Relaxed crystal structures

LaLuO3 (R3c), relaxed in HSE06:
{"group": "R3c", "cell": {"a": 5.924, "c": 14.908}, "sites": [["La", "6a", 0, 0, 0.284], ["Lu", "6a", 0, 0, 0.0102], ["O", "18b", 0.0673, 0.3574, 0.0778]]}

LiTaO3 (R3c), relaxed in HSE06:
{"group": "R3c", "cell": {"a": 5.138, "c": 13.789}, "sites": [["Li", "6a", 0, 0, 0.28], ["Ta", "6a", 0, 0, -0.0026], ["O", "18b", 0.0491, 0.3434, 0.0664]]}

ZnHfO3 (R3c), relaxed in HSE06:
{"group": "R3c", "cell": {"a": 5.29, "c": 14.35}, "sites": [["Zn", "6a", 0, 0, 0.284], ["Hf", "6a", 0, 0, 0.0028], ["O", "18b", 0.0339, 0.3531, 0.0732]]}

CdHfO3 (R3c), relaxed in HSE06:
{"group": "R3c", "cell": {"a": 5.539, "c": 14.434}, "sites": [["Cd", "6a", 0, 0, 0.284], ["Hf", "6a", 0, 0, 0.0095], ["O", "18b", 0.0633, 0.3451, 0.0828]]}

CdHfO3 (R-3), relaxed in HSE06:
{"group": "R-3", "cell": {"a": 5.518, "c": 14.994}, "sites": [["Cd", "6c", 0, 0, 0.3643], ["Hf", "6c", 0, 0, 0.151], ["O", "18f", 0.3124, 0.0296, 0.2428]]}

LuGaO3 (P63/mmc), relaxed in HSE06:
{"group": "P6_3/mmc", "cell": {"a": 3.44, "c": 11.675}, "sites": [["Lu", "2a", 0, 0, 0], ["Ga", "2c", "1/3", "2/3", 0.25], ["O", "2b", 0, 0, 0.25], ["O", "4f", "1/3", "2/3", 0.087]]}

LuGaO3 (R-3), relaxed in HSE06:
{"group": "R-3", "cell": {"a": 5.296, "c": 14.28}, "sites": [["Lu", "6c", 0, 0, 0.3633], ["Ga", "6c", 0, 0, 0.1504], ["O", "18f", 0.3132, 0.0302, 0.2448]]}

LuGaO3 (R3c), relaxed in HSE06:
{"group": "R3c", "cell": {"a": 5.336, "c": 13.648}, "sites": [["Lu", "6a", 0, 0, 0.284], ["Ga", "6a", 0, 0, 0.006], ["O", "18b", 0.0688, 0.3486, 0.0733]]}

LuAlO3 (R3c), relaxed in HSE06:
{"group": "R3c", "cell": {"a": 5.214, "c": 12.794}, "sites": [["Lu", "6a", 0, 0, 0.284], ["Al", "6a", 0, 0, 0.0174], ["O", "18b", 0.0866, 0.341, 0.0935]]}

LaLuO3 (P3m1), relaxed in HSE06:
{"group": "P3m1", "cell": {"a": 3.76, "c": 5.966}, "sites": [["La", "1b", "1/3", "2/3", 0.27], ["Lu", "1c", "2/3", "1/3", 0.7757], ["O", "1a", 0, 0, 0.0411], ["O", "1b", "1/3", "2/3", 0.7125], ["O", "1c", "2/3", "1/3", 0.4137]]}
